Relaxed structures from a DFT study of a free-standing (11-20) film of 10 cation layers cut from wurtzite (P63mc) ZnO; with 1 H2O taken up on each face per 29 Å² cell

They can include metastable forms, forms that only their symmetry keeps from distorting, and reference structures, such as a clean host or a free molecule. Many lattices were held, and may come from another functional. Learned potentials proposed many of the starting structures, and made any amorphous part.

A film (4 H, 22 O and 20 Zn atoms), relaxed in r2SCAN+rVV10:
46
Lattice="5.2 0 0 0 5.5957 0 0 0 31.1" pbc="T T F"
O 4.173 0.681 7.012
H 3.247 0.93 7.271
H 4.316 5.34 7.292
O 1.969 1.74 8.239
Zn 0.057 1.899 8.249
O 4.557 3.731 8.24
Zn 2.727 3.428 8.573
Zn 5.183 4.652 9.845
Zn 2.597 0.863 9.887
O 4.575 0.928 9.897
O 1.963 4.598 9.897
O 1.974 1.831 11.501
Zn 5.192 1.852 11.502
O 4.57 3.724 11.499
Zn 2.596 3.697 11.555
Zn 2.596 0.919 13.128
O 4.57 0.925 13.129
O 1.966 4.649 13.139
Zn 5.189 4.655 13.114
O 1.969 1.852 14.742
Zn 5.194 1.857 14.74
O 4.568 3.723 14.736
Zn 2.594 3.717 14.756
Zn 5.193 4.66 16.345
Zn 2.593 0.922 16.36
O 4.569 0.928 16.359
O 1.967 4.652 16.365
O 1.968 1.854 17.972
Zn 5.194 1.863 17.973
Zn 2.587 3.72 17.987
O 4.564 3.728 17.963
Zn 5.195 4.683 19.546
Zn 2.59 0.928 19.6
O 4.572 0.953 19.601
O 1.968 4.652 19.601
O 1.973 1.855 21.203
Zn 5.196 1.925 21.214
O 4.561 3.783 21.205
Zn 2.581 3.726 21.256
Zn 0.125 4.956 22.528
Zn 2.657 0.885 22.852
O 4.569 1.047 22.862
O 1.955 4.649 22.86
H 0.648 1.858 23.831
H 1.718 3.043 23.807
O 1.575 2.106 24.088
